Relaxed crystal structures

KCaAl2F9 (C2221), relaxed in r2SCAN:
{"group": "C222_1", "cell": {"a": 7.14, "b": 12.266, "c": 22.542}, "sites": [["K", "4b", 0, 0.0104, 0.25], ["K", "8c", 0.0179, 0.0242, 0.9166], ["Ca", "4a", 0.5186, 0, 0], ["Ca", "8c", 0.2445, 0.257, 0.6667], ["Al", "8c", -0.0041, 0.4908, 0.33], ["Al", "8c", 0.2277, 0.2486, 0.4967], ["Al", "8c", 0.2429, 0.2399, 0.3365], ["F", "4b", 0, 0.5189, 0.25], ["F", "8c", 0.0064, 0.4606, 0.0934], ["F", "8c", 0.0228, 0.2704, 0.0117], ["F", "8c", 0.0366, 0.1655, 0.3546], ["F", "8c", 0.0547, 0.1793, 0.8223], ["F", "8c", 0.0921, 0.3552, 0.3177], ["F", "8c", 0.0999, 0.3749, 0.848], ["F", "8c", 0.1842, 0.2202, 0.5731], ["F", "8c", 0.2215, 0.1988, 0.2608], ["F", "8c", 0.2224, 0.4489, 0.6646], ["F", "8c", 0.2156, 0.1066, 0.4802], ["F", "8c", 0.2315, 0.4325, 0.1785], ["F", "8c", 0.2348, 0.2232, 0.9164], ["F", "8c", 0.2494, 0.1087, 0.0097]]}

Ca3Al2F12 (Ia-3d), relaxed in r2SCAN:
{"group": "Ia-3d", "cell": {"a": 11.963}, "sites": [["Ca", "24c", 0.125, 0, 0.25], ["Al", "16a", 0, 0, 0], ["F", "96h", -0.0276, 0.0533, 0.1394]]}

CaAl2F8 (C2/m), relaxed in r2SCAN:
{"group": "C2/m", "cell": {"a": 14.936, "b": 7.021, "c": 5.225, "beta": 99.49}, "sites": [["Ca", "4i", 0.2365, 0, 0.3537], ["Al", "8j", 0.0818, 0.2456, 0.7907], ["F", "4g", 0, 0.2984, 0], ["F", "4h", 0, 0.2984, 0.5], ["F", "4i", 0.0465, 0, 0.7588], ["F", "4i", 0.3842, 0, 0.198], ["F", "8j", 0.1629, 0.1994, 0.0659], ["F", "8j", 0.1688, 0.2166, 0.5913]]}

Ca2Al5F19 (C2/m), relaxed in r2SCAN:
{"group": "C2/m", "cell": {"a": 34.463, "b": 7.018, "c": 5.187, "beta": 89}, "sites": [["Ca", "4i", 0.1014, 0, 0.2313], ["Ca", "4i", 0.6138, 0, 0.5194], ["Al", "8j", 0.0351, 0.2458, 0.7479], ["Al", "8j", 0.18, 0.2548, 0.0065], ["Al", "4f", 0.25, 0.25, 0.5], ["F", "4g", 0, 0.2979, 0], ["F", "4h", 0, 0.2989, 0.5], ["F", "4i", 0.0202, 0, 0.7336], ["F", "4i", 0.5497, 0, 0.7431], ["F", "8j", 0.0699, 0.1997, 0.9811], ["F", "8j", 0.0725, 0.2176, 0.5038], ["F", "8j", 0.1401, 0.2851, 0.2322], ["F", "8j", 0.1484, 0.2988, 0.7526], ["F", "4i", 0.1658, 0, 0.0072], ["F", "4i", 0.6945, 0, 0.0291], ["F", "8j", 0.2189, 0.204, 0.7789], ["F", "8j", 0.211, 0.204, 0.2795], ["F", "4i", 0.263, 0, 0.4887]]}

Ca2Al5F19 (P-1), relaxed in r2SCAN:
{"group": "P-1", "cell": {"a": 7.092, "b": 7.043, "c": 24.07, "alpha": 81.95, "beta": 85.43, "gamma": 90.17}, "sites": [["Al", "1a", 0, 0, 0], ["Al", "1d", 0.5, 0, 0], ["Al", "1c", 0, 0.5, 0], ["Al", "1e", 0.5, 0.5, 0], ["Al", "2i", 0.9598, 0.9392, 0.1484], ["Al", "2i", 0.4597, 0.9379, 0.1482], ["Al", "2i", 0.9585, 0.4399, 0.1479], ["Al", "2i", 0.4595, 0.4391, 0.1472], ["Al", "2i", 0.9194, 0.8812, 0.2968], ["Al", "2i", 0.4217, 0.8761, 0.2963], ["Al", "2i", 0.9193, 0.3803, 0.2951], ["Al", "2i", 0.4143, 0.3744, 0.293], ["Ca", "2i", 0.1436, 0.9636, 0.4235], ["Ca", "2i", 0.6409, 0.8837, 0.4449], ["Ca", "2i", 0.8855, 0.4161, 0.4498], ["Ca", "2i", 0.3926, 0.4474, 0.4341], ["F", "2i", 0.2467, 0.9654, 0.012], ["F", "2i", 0.2528, 0.545, 0.9902], ["F", "2i", 0.0383, 0.2557, 0.9882], ["F", "2i", 0.4685, 0.2559, -0.0124], ["F", "2i", 0.9451, 0.0094, 0.0739], ["F", "2i", 0.5152, 1.011, 0.0739], ["F", "2i", 0.0184, 0.4302, 0.0742], ["F", "2i", 0.44, 0.4271, 0.074], ["F", "2i", 0.2124, 0.9826, 0.1399], ["F", "2i", 0.7072, 0.8951, 0.1573], ["F", "2i", 0.2056, 0.4058, 0.161], ["F", "2i", 0.7128, 0.4728, 0.1336], ["F", "2i", 0.9217, 0.1838, 0.1599], ["F", "2i", 0.49, 0.1827, 0.1604], ["F", "2i", -0.0025, 0.6954, 0.1362], ["F", "2i", 0.4282, 0.6949, 0.135], ["F", "2i", 0.9749, 0.8678, 0.2228], ["F", "2i", 0.4061, 0.8587, 0.2227], ["F", "2i", 0.8923, 0.4528, 0.2211], ["F", "2i", 0.4839, 0.4546, 0.2205], ["F", "2i", 0.1674, 0.8589, 0.3091], ["F", "2i", 0.673, 0.9013, 0.286], ["F", "2i", 0.1716, 0.4225, 0.2788], ["F", "2i", 0.6626, 0.341, 0.3074], ["F", "2i", 0.949, 0.1373, 0.2805], ["F", "2i", 0.3992, 0.1319, 0.2783], ["F", "2i", 0.8931, 0.625, 0.3088], ["F", "2i", 0.4357, 0.6169, 0.3112], ["F", "2i", 0.8805, 0.908, 0.3703], ["F", "2i", 0.4274, 0.8926, 0.3701], ["F", "2i", 0.9496, 0.3056, 0.3672], ["F", "2i", 0.3352, 0.29, 0.3636], ["F", "2i", 0.8761, 0.0862, 0.4675], ["F", "2i", 0.3994, 0.09, 0.4576], ["F", "2i", 0.1328, 0.6392, 0.4267], ["F", "2i", 0.6638, 0.5935, 0.4105], ["F", "2i", 0.8448, 0.6745, 0.5009], ["F", "2i", 0.4057, 0.6707, 0.4956]]}

Ca2Al5F19 (P-1), no spin, relaxed in r2SCAN:
{"group": "P-1", "cell": {"a": 7.053, "b": 7.011, "c": 24.097, "alpha": 83.74, "beta": 85.66, "gamma": 90.02}, "sites": [["Al", "1a", 0, 0, 0], ["Al", "1d", 0.5, 0, 0], ["Al", "1c", 0, 0.5, 0], ["Al", "1e", 0.5, 0.5, 0], ["Al", "2i", 0.9624, 0.9331, 0.1472], ["Al", "2i", 0.462, 0.932, 0.1472], ["Al", "2i", 0.9617, 0.4335, 0.1469], ["Al", "2i", 0.4625, 0.4328, 0.1463], ["Al", "2i", 0.9219, 0.8669, 0.2941], ["Al", "2i", 0.4292, 0.8628, 0.2939], ["Al", "2i", 0.9263, 0.3661, 0.293], ["Al", "2i", 0.423, 0.3609, 0.2913], ["Ca", "2i", 0.1472, 0.9686, 0.4113], ["Ca", "2i", 0.6442, 0.8773, 0.4458], ["Ca", "2i", 0.8878, 0.4066, 0.4485], ["Ca", "2i", 0.3906, 0.4445, 0.434], ["F", "2i", 0.2475, 0.041, 0.0097], ["F", "2i", 0.2536, 0.4735, 0.9863], ["F", "2i", 0.964, 0.2544, 0.9879], ["F", "2i", 0.5423, 0.2546, 0.9876], ["F", "2i", 0.9417, 0.0077, 0.0739], ["F", "2i", 0.5203, 0.0084, 0.0739], ["F", "2i", 0.0215, 0.4256, 0.0731], ["F", "2i", 0.4405, 0.4237, 0.0729], ["F", "2i", 0.2158, 0.907, 0.1336], ["F", "2i", 0.7084, 0.9578, 0.1611], ["F", "2i", 0.2098, 0.4733, 0.1567], ["F", "2i", 0.7149, 0.3921, 0.136], ["F", "2i", 0.997, 0.1788, 0.1593], ["F", "2i", 0.4208, 0.1777, 0.1596], ["F", "2i", 0.927, 0.6882, 0.1345], ["F", "2i", 0.5041, 0.6876, 0.1339], ["F", "2i", 0.9864, 0.8574, 0.2205], ["F", "2i", 0.4015, 0.8513, 0.2205], ["F", "2i", 0.8982, 0.4448, 0.2202], ["F", "2i", 0.4883, 0.4448, 0.2196], ["F", "2i", 0.1734, 0.9086, 0.3065], ["F", "2i", 0.6782, 0.8219, 0.2837], ["F", "2i", 0.1791, 0.3452, 0.2739], ["F", "2i", 0.6695, 0.3831, 0.3079], ["F", "2i", 0.8918, 0.1215, 0.2785], ["F", "2i", 0.4681, 0.1171, 0.2774], ["F", "2i", 0.9594, 0.613, 0.3063], ["F", "2i", 0.385, 0.607, 0.3078], ["F", "2i", 0.8739, 0.893, 0.3666], ["F", "2i", 0.4411, 0.8793, 0.3672], ["F", "2i", 0.9619, 0.2904, 0.3641], ["F", "2i", 0.3485, 0.277, 0.3616], ["F", "2i", 0.8862, 0.0793, 0.46], ["F", "2i", 0.3897, 0.0802, 0.4572], ["F", "2i", 0.1338, 0.6393, 0.4228], ["F", "2i", 0.665, 0.5828, 0.4095], ["F", "2i", 0.8451, 0.6641, 0.5012], ["F", "2i", 0.4066, 0.6712, 0.4967]]}

Ca2Al5F19 (P21/m), relaxed in r2SCAN:
{"group": "P2_1/m", "cell": {"a": 7.021, "b": 7.102, "c": 24.763, "beta": 77.89}, "sites": [["Al", "2a", 0, 0, 0], ["Al", "2b", 0.5, 0, 0], ["Al", "4f", 0.8824, 0, 0.145], ["Al", "4f", 0.383, -0.0003, 0.1451], ["Al", "4f", 0.7669, -0.0017, 0.2893], ["Al", "4f", 0.2628, 0.0014, 0.2894], ["Ca", "2e", 0.8508, 0.25, 0.4103], ["Ca", "2e", 0.8164, 0.75, 0.4255], ["Ca", "4f", 0.31, 0.0024, 0.4348], ["F", "2e", 0.0343, 0.25, 0.0089], ["F", "2e", 0.48, 0.25, 0.9879], ["F", "4f", 0.259, 0.9644, 0.9877], ["F", "4f", -0.0161, 0.9635, 0.0728], ["F", "4f", 0.3989, 0.0362, 0.0723], ["F", "2e", 0.864, 0.25, 0.1328], ["F", "2e", 0.901, 0.75, 0.1577], ["F", "2e", 0.4164, 0.25, 0.154], ["F", "2e", 0.3483, 0.75, 0.136], ["F", "4f", 0.1232, 0.0347, 0.1577], ["F", "4f", 0.6424, 0.9648, 0.1321], ["F", "4f", 0.7762, 0.0381, 0.2172], ["F", "4f", 0.3718, 0.9605, 0.2177], ["F", "2e", 0.8026, 0.25, 0.2991], ["F", "2e", 0.7299, 0.75, 0.2809], ["F", "2e", 0.2543, 0.25, 0.2735], ["F", "2e", 0.2788, 0.75, 0.3032], ["F", "4f", 0.0273, 0.9646, 0.273], ["F", "4f", 0.5046, 0.0313, 0.305], ["F", "4f", 0.7692, 0.9716, 0.3605], ["F", "4f", 0.1548, 0.0478, 0.3595], ["F", "2e", 0.5147, 0.25, 0.4192], ["F", "2e", 0.4977, 0.75, 0.4337], ["F", "4f", 0.7602, 0.0173, 0.4724], ["F", "2e", 0.1075, 0.25, 0.4552], ["F", "2e", 0.1211, 0.75, 0.4319]]}

CaAl2F8 (P21/m), relaxed in r2SCAN:
{"group": "P2_1/m", "cell": {"a": 6.974, "b": 7.102, "c": 10.117, "beta": 99.6}, "sites": [["Al", "4f", 0.2909, -0.0031, 0.1821], ["Al", "4f", 0.7817, 0.0013, 0.1647], ["Ca", "2c", 0, 0, 0.5], ["Ca", "2e", 0.534, 0.25, 0.4594], ["F", "4f", 0.1946, 0.0442, 0.0067], ["F", "2e", 0.3427, 0.25, 0.2073], ["F", "2e", 0.2417, 0.75, 0.1615], ["F", "2e", 0.7569, 0.25, 0.1207], ["F", "2e", 0.8151, 0.75, 0.201], ["F", "4f", 0.5229, 0.9641, 0.1296], ["F", "4f", 0.0463, 0.0317, 0.2172], ["F", "4f", 0.3981, 0.9712, 0.3553], ["F", "4f", 0.7558, 0.0576, 0.3307], ["F", "2e", 0.2086, 0.25, 0.4776], ["F", "2e", 0.849, 0.25, 0.5597]]}

Ca2Al5F19 (P21/m), relaxed in r2SCAN:
{"group": "P2_1/m", "cell": {"a": 6.982, "b": 7.09, "c": 23.467, "beta": 89.86}, "sites": [["Al", "4f", 0.2465, 0.9971, 0.0776], ["Al", "4f", 0.7412, 0.0013, 0.0698], ["Al", "4f", 0.5101, 0.003, 0.3496], ["Al", "4f", 0.0157, 0.9988, 0.3537], ["Al", "2c", 0, 0, 0.5], ["Al", "2d", 0.5, 0, 0.5], ["Ca", "4f", 0.8786, 0.0001, 0.2114], ["Ca", "2e", 0.422, 0.25, 0.1964], ["Ca", "2e", 0.335, 0.75, 0.23], ["F", "4f", 0.1928, 0.0444, 0.003], ["F", "2e", 0.2919, 0.25, 0.0882], ["F", "2e", 0.2021, 0.75, 0.0688], ["F", "2e", 0.7276, 0.25, 0.051], ["F", "2e", 0.766, 0.75, 0.0854], ["F", "4f", 0.4911, 0.9638, 0.055], ["F", "4f", 0.993, 0.0317, 0.0924], ["F", "4f", 0.312, 0.9715, 0.1512], ["F", "4f", 0.6744, 0.0582, 0.1403], ["F", "2e", 0.0924, 0.25, 0.2026], ["F", "2e", 0.7132, 0.25, 0.2377], ["F", "2e", 0.6646, 0.75, 0.2216], ["F", "2e", 0.0447, 0.75, 0.1866], ["F", "4f", 0.4465, 0.0272, 0.2754], ["F", "4f", 0.0816, 0.9426, 0.2833], ["F", "2e", 0.4659, 0.75, 0.3399], ["F", "2e", 0.555, 0.25, 0.3577], ["F", "2e", 0.0318, 0.75, 0.3722], ["F", "2e", 0.9908, 0.25, 0.3375], ["F", "4f", 0.2641, 0.0367, 0.3701], ["F", "4f", 0.7627, 0.9673, 0.3339], ["F", "4f", 0.5573, 0.9637, 0.425], ["F", "4f", 0.9531, 0.0454, 0.4261], ["F", "2e", 0.0437, 0.25, 0.5104], ["F", "2e", 0.4718, 0.25, 0.4872], ["F", "4f", 0.7498, 0.0361, 0.5147]]}

CaAl2F8 (P21/m), relaxed in PBEsol:
{"group": "P2_1/m", "cell": {"a": 6.995, "b": 7.126, "c": 10.202, "beta": 99.96}, "sites": [["Al", "4f", 0.2937, 0.9972, 0.1822], ["Al", "4f", 0.7842, 0.0015, 0.1642], ["Ca", "2c", 0, 0, 0.5], ["Ca", "2e", 0.5305, 0.25, 0.4611], ["F", "4f", 0.1956, 0.0431, 0.0073], ["F", "2e", 0.3445, 0.25, 0.2078], ["F", "2e", 0.2461, 0.75, 0.163], ["F", "2e", 0.7598, 0.25, 0.1209], ["F", "2e", 0.8176, 0.75, 0.1989], ["F", "4f", 0.5247, 0.9651, 0.1298], ["F", "4f", 0.0492, 0.0308, 0.2162], ["F", "4f", 0.401, 0.9728, 0.3559], ["F", "4f", 0.7607, 0.0556, 0.3298], ["F", "2e", 0.2076, 0.25, 0.4783], ["F", "2e", 0.8454, 0.25, 0.5554]]}
